Relaxed structures: amorphous B45N40H15 at 2.668 g/cm³

A learned potential made each cell by melting and quenching, and DFT then relaxed it at 0 K.

A cell of the glass, at a fixed density (B50H17N45), relaxed in r2SCAN+rVV10:
112
Lattice="9.0425 0 0 0 9.0425 0 0 0 9.0425" pbc="T T T"
B 8.526 0.18 0.132
N 5.011 0.361 0.122
B 7.142 6.133 0.336
H 2.887 8.887 0.307
N 0.204 1.566 0.418
H 4.218 2.485 0.464
H 6.911 4.99 0.632
N 6.026 7.135 0.583
H 0.964 7.819 0.579
B 0.963 4.622 0.8
B 1.68 1.342 0.892
N 3 6.386 1.144
N 2.223 4.059 1.199
H 7.972 6.597 1.236
H 8.807 1.922 1.27
H 0.641 5.673 1.296
N 7.739 8.947 1.302
B 7.091 7.66 1.445
N 4.069 2.256 1.453
B 2.536 2.649 1.533
B 3.178 5.021 1.523
B 4.431 0.693 1.644
N 3.246 8.757 2.041
B 4.932 3.3 2.062
N 4.507 4.67 2.058
B 1.714 0.148 2.191
B 3.348 7.237 2.325
N 6.255 2.895 2.465
B 7.152 4.04 2.672
B 5.302 5.722 2.661
N 0.649 8.271 2.716
B 8.283 8.8 2.696
N 5.436 0.51 2.84
B 6.544 1.505 2.816
B 2.012 1.816 2.848
N 8.544 3.791 2.762
N 6.652 5.335 3.011
N 7.202 7.679 3.036
N 4.742 7.004 3.161
B 2.942 0.514 3.318
B 0.399 4.774 3.329
N 7.851 1.135 3.426
H 1.53 4.567 3.505
B 7.552 6.349 3.499
N 2.487 6.756 3.492
B 1.092 7.157 3.549
B 5.798 8.105 3.47
B 8.72 2.558 3.58
N 1.098 2.3 3.851
H 3.543 3.388 3.874
N 8.961 6.056 3.949
B 4.396 0.922 3.972
H 4.969 5.154 4.334
B 3.577 7.164 4.404
H 0.768 0.746 4.633
B 4.45 3.24 4.624
N 3.42 8.885 4.552
H 5.834 8.255 4.668
H 1.284 7.749 4.757
H 7.094 3.165 4.916
B 7.885 1.163 4.984
N 4.855 1.964 4.958
N 8.031 2.768 4.974
B 1.401 2.68 5.142
N 5.009 4.515 5.12
N 0.212 0.504 5.466
B 8.645 5.888 5.565
N 7.07 5.968 5.738
N 3.891 6.642 5.798
B 0.852 8.138 5.784
B 3.002 0.415 5.913
B 5.341 0.987 5.889
B 0.049 3.32 5.936
N 6.81 0.771 6.025
N 2.223 1.856 6.141
B 6.053 5.058 6.067
B 3.983 5.203 6.21
N 0.214 4.757 6.416
N 9.013 7.159 6.396
N 2.788 4.341 6.501
B 0.783 1.399 6.566
N 2.146 8.397 6.609
N 4.293 0.304 6.729
B 7.469 6.974 6.822
B 3.622 7.664 6.799
B 2.965 2.948 6.884
B 1.621 5.081 6.945
B 7.091 8.608 6.928
N 8.802 2.341 7.147
B 7.425 1.7 7.302
N 5.28 4.715 7.331
H 7.402 4.16 7.453
H 0.775 0.713 7.581
N 3.998 2.521 7.773
B 5.233 3.222 7.784
B 8.356 4.772 7.77
B 0.346 6.872 7.906
B 1.634 8.917 7.895
N 1.677 6.076 7.953
N 7.479 0.376 8.089
B 3.96 0.989 8.091
N 7.984 6.215 8.128
N 6.35 2.348 8.16
H 5.48 5.294 8.151
N 3.928 7.281 8.18
B 0.087 2.704 8.535
N 2.578 0.606 8.745
N 0.581 8.154 8.724
B 6.25 1.03 8.751
B 2.877 6.527 8.778
N 0.092 4.032 8.86
B 5.014 7.839 8.973

A cell of the glass, at a fixed density (B50H16N44), relaxed in r2SCAN+rVV10:
110
Lattice="9.0042 0 0 0 9.0042 0 0 0 9.0042" pbc="T T T"
B 6.68 6.979 0.065
N 5.115 1.518 0.176
N 7.707 2.324 0.203
H 0.747 4.237 0.331
B 3.101 5.057 0.341
N 8.44 0.127 0.488
N 0.29 6.726 0.473
N 5.291 7.285 0.469
B 8.716 1.472 0.75
B 7.739 3.619 0.798
B 2.267 1.491 1.016
B 5.202 4.052 1.077
N 0.104 4.207 1.188
H 7.202 6.627 1.18
N 6.595 4.249 1.329
B 0.185 8.133 1.255
H 1.365 8.439 1.339
B 4.717 0.954 1.384
N 3.294 0.713 1.74
N 0.927 1.811 1.723
B 0.158 5.609 1.754
B 4.943 7.304 1.828
B 3.079 4.403 2
B 2.732 6.017 2.115
B 0.788 3.323 2.227
N 4.332 3.723 2.204
N 3.537 7.237 2.235
H 5.485 0.683 2.254
H 7.191 1.712 2.396
B 2.856 8.521 2.438
B 7.448 6.974 2.54
N 1.336 6.058 2.64
N 8.553 7.954 2.666
B 6.764 4.588 2.777
N 7.938 5.595 2.927
N 6.029 7.348 2.96
H 5.756 5.37 3.122
B 2.051 4.73 3.191
N 7.316 1.392 3.349
H 6.1 8.317 3.296
B 0.894 0.929 3.387
B 4.908 3.166 3.41
B 0.785 7.367 3.403
H 3.84 1.387 3.505
N 1.787 8.594 3.494
B 8.312 0.328 3.655
N 6.255 3.487 3.687
B 0.427 3.33 3.888
H 3.825 6.493 3.896
B 5.825 6.215 4.118
N 3.998 2.139 4.196
H 3.824 8.575 4.185
N 1.351 2.142 4.269
B 6.913 2.364 4.278
B 2.664 2.845 4.273
N 2.664 4.246 4.463
B 8.28 5.608 4.515
N 4.434 6.091 4.606
B 2.749 8.571 4.732
N 0.354 6.85 4.758
N 8.932 4.237 4.889
H 5.232 8.648 4.87
N 7.814 8.821 5.054
H 4.773 3.951 5.218
B 3.892 4.717 5.161
N 6.888 6.051 5.163
N 5.319 0.312 5.618
B 4.149 1.345 5.622
B 8.693 7.929 5.632
B 1.457 6.551 5.686
N 2.696 0.707 5.806
B 1.414 1.673 5.804
N 6.961 2.12 5.792
N 2.704 7.37 5.757
B 6.887 0.607 5.938
B 4.016 6.557 5.999
H 0.473 1 6.054
H 7.877 2.451 6.11
B 0.822 4.181 6.062
B 6.458 6.371 6.505
N 1.414 2.952 6.646
N 1.264 5.487 6.563
N 3.712 5.147 6.69
H 3.834 2.986 6.774
N 5.171 7.075 6.832
N 4.443 2.174 6.85
B 2.658 8.61 6.915
B 5.982 2.627 7
B 5.282 8.593 6.981
N 6.057 4.105 7.205
B 0.162 7.951 7.213
B 2.396 5.269 7.44
N 6.679 0.232 7.54
H 8.303 4.087 7.583
B 7.258 4.639 7.618
B 4.793 4.674 7.628
N 1.446 8.238 7.757
N 3.941 8.779 7.769
N 7.193 6.089 7.851
B 1.992 2.996 7.969
B 3.976 1.374 8.208
B 8.286 6.998 8.332
B 6.427 1.745 8.403
N 2.096 4.315 8.509
B 4.189 7.408 8.451
B 7.575 8.56 8.506
N 2.593 1.867 8.697
N 2.911 6.522 8.681
B 1.612 7.189 8.74
N 4.492 4.618 8.981

A cell of the glass, at a fixed density (B51H17N44), relaxed in r2SCAN+rVV10:
112
Lattice="9.0344 0 0 0 9.0344 0 0 0 9.0344" pbc="T T T"
N 6.281 1.451 0
H 5.398 1.981 0.104
N 3.754 4.924 0.206
B 4.074 6.399 0.196
N 2.58 0.785 0.309
B 6.726 6.739 0.299
N 7.33 8.167 0.429
B 3.092 2.163 0.453
B 7.44 2.326 0.474
H 8.388 1.418 0.568
N 5.412 6.38 0.613
B 1.798 7.081 0.598
B 1.222 0.427 0.703
N 1.901 3.18 0.709
H 8.857 4.326 0.69
B 6.218 0.187 0.82
B 5.317 4.817 0.788
H 5.16 8.603 0.8
N 0.853 8.063 0.856
B 2.528 4.537 1.002
N 1.55 5.751 1.211
B 8.567 7.926 1.543
B 0.093 1.323 1.705
N 8.823 4.121 1.693
B 7.562 3.292 1.791
B 0.849 2.928 1.888
N 3.921 2.336 2.074
B 0.256 5.534 2.16
N 8.257 6.602 2.208
N 6.112 0.801 2.314
B 5.529 4.469 2.436
B 2.348 5.494 2.499
N 8.525 0.088 2.579
H 2.093 1.044 2.595
H 6.05 5.66 2.621
B 5.248 8.655 2.611
B 3.177 3.677 2.655
B 5.406 2.081 2.765
B 3.329 1.171 2.913
N 6.56 3.407 2.865
N 3.853 8.824 2.885
N 3.384 6.413 2.968
B 7.123 6.426 3.103
B 7.195 0.275 3.235
N 1.754 3.129 3.165
B 2.911 7.778 3.152
N 6.312 7.809 3.384
N 4.319 4.307 3.512
N 1.107 5.357 3.538
B 1.954 1.768 3.712
N 1.576 7.848 3.67
B 4.242 5.75 3.874
B 0.454 8.821 3.92
B 7.429 4.045 4.005
N 4.989 1.852 4.217
B 1.006 3.969 4.216
N 7.356 5.437 4.234
N 0.775 1.186 4.344
B 1.343 6.569 4.304
N 8.618 3.363 4.438
B 8.617 1.95 4.484
N 7.334 1.124 4.607
B 4.592 3.317 4.618
B 3.522 1.967 4.687
B 5.598 7.629 4.691
H 8.137 7.309 4.778
H 7.995 5.638 4.998
N 4.864 6.424 4.969
N 8.601 8.144 5.111
B 5.903 1.283 5.231
H 2.847 4.048 5.3
N 1.858 3.965 5.582
H 3.144 8.473 5.57
B 7.513 0.046 5.684
N 5.881 8.675 5.686
N 1.446 6.52 5.793
H 2.371 6.936 5.977
N 2.983 1.651 6.102
B 5.213 3.494 6.082
B 2.488 0.223 6.182
B 1.839 2.641 6.303
B 0.5 7.709 6.342
B 5.288 5.947 6.353
H 6.439 6.198 6.545
N 5.649 2.06 6.551
B 1.454 5.134 6.56
N 1.254 8.939 6.717
N 4.935 4.585 6.967
B 5.258 8.298 7.043
N 7.795 0.589 7.135
N 0.676 2.38 7.066
N 0.103 4.817 7.145
H 4.714 7.063 7.061
B 4.212 1.624 7.241
B 0.359 0.928 7.349
B 8.789 3.464 7.388
H 2.305 5.227 7.404
N 8.589 7.271 7.416
B 6.773 1.761 7.594
N 4.289 0.167 7.665
B 8.413 5.901 7.739
H 6.241 7.96 7.705
B 7.755 8.313 7.987
N 7.511 3.129 8.096
B 4.258 4.05 8.16
N 3.922 2.646 8.316
H 0.44 0.763 8.549
B 6.668 4.36 8.69
N 7.398 5.605 8.693
B 3.344 8.802 8.683
H 1.434 3.166 8.832
N 3.078 7.392 9.022

A cell of the glass, at a fixed density (B51H17N46), relaxed in r2SCAN+rVV10:
114
Lattice="9.105 0 0 0 9.105 0 0 0 9.105" pbc="T T T"
B 6.571 8.307 0.111
B 3.496 4.432 0.156
N 3.224 7.235 0.172
B 2.981 8.911 0.418
N 7.217 7.015 0.546
N 1.481 0.058 0.551
B 7.918 2.592 0.722
B 5.982 4.265 0.685
N 2.238 4.866 0.689
B 2.074 6.296 0.705
H 0.253 3.873 1.04
N 4.674 4.76 0.95
N 6.438 0.21 1.14
B 1.439 3.753 1.18
N 4.568 1.963 1.343
B 1.204 1.254 1.543
H 5.371 2.553 1.525
N 6.979 3.566 1.502
B 3.783 7.419 1.54
N 8.69 1.626 1.585
N 1.994 2.523 1.629
N 1.226 6.834 1.696
B 7.749 0.405 1.801
B 5.162 0.565 1.848
B 0.872 8.272 1.77
N 3.741 8.834 1.8
B 7.606 7.106 2.013
B 4.011 5.026 2.181
H 8.073 5.028 2.176
N 8.506 8.313 2.214
B 3.338 2.54 2.365
N 3.886 6.421 2.541
B 0.643 5.925 2.656
N 8.26 5.87 2.738
N 1.506 0.204 2.797
H 5.571 7.027 2.778
B 6.908 3.545 3.012
N 3.613 3.93 2.973
H 1.214 4.945 3.013
B 2.961 0.147 3.143
B 8.449 1.681 3.135
N 6.5 7.239 3.13
N 5.511 0.511 3.289
B 8.229 0.012 3.575
H 0.535 2.002 3.596
H 5.223 4.667 3.623
N 3.368 1.563 3.696
N 7.556 2.623 3.798
N 6.216 4.628 3.827
B 7.069 5.978 3.841
B 0.642 0.686 3.928
B 3.53 6.734 3.892
B 6.455 8.621 3.888
H 1.106 6.827 3.976
B 4.839 1.45 4.055
B 2.971 4.344 4.176
H 4.433 8.486 4.237
N 3.451 8.165 4.321
N 2.038 3.493 4.84
N 3.346 5.649 4.751
B 2.486 2.025 4.979
N 5.478 2.084 5.141
B 7.534 0.071 5.236
B 7.03 2.319 5.231
B 0.954 6.806 5.179
N 1.325 0.986 5.275
N 7.299 5.851 5.344
H 8.868 7.298 5.256
N 6.352 8.483 5.367
B 6.383 4.623 5.467
H 0.542 1.497 5.733
B 1.326 4.127 5.905
B 3.189 8.15 5.892
N 7.838 1.302 6.006
N 0.793 5.511 6.01
B 8.565 6.216 6.046
B 3.872 5.733 6.144
N 1.763 7.59 6.148
N 7.155 3.534 6.168
H 8.145 3.765 6.187
B 4.782 2.003 6.33
N 3.274 1.958 6.364
N 5.039 4.757 6.382
B 1.743 9.055 6.409
N 4.279 7.413 6.623
B 5.778 7.863 6.611
B 6.736 6.495 6.712
N 1.351 3.443 7.142
B 1.692 6.313 7.128
B 3.026 0.618 7.179
B 2.649 2.913 7.339
N 2.986 5.678 7.349
N 8.112 6.896 7.319
B 8.107 1.352 7.449
B 5.818 5.479 7.534
N 5.441 2.234 7.582
B 6.782 3.101 7.646
B 4.888 3.69 7.586
B 7.844 8.318 7.619
N 6.401 8.615 7.818
N 8.777 0.174 7.919
H 0.928 3.904 7.94
B 3.832 6.731 7.933
B 1.059 0.488 8.23
H 1.113 6.561 8.172
H 1.204 1.668 8.267
H 5.037 6.209 8.302
N 7.854 2.46 8.386
N 3.61 3.312 8.358
N 6.105 4.256 8.366
N 3.641 0.645 8.489
B 7.94 6.264 8.658
B 4.36 1.876 8.86
H 8.484 5.228 8.876
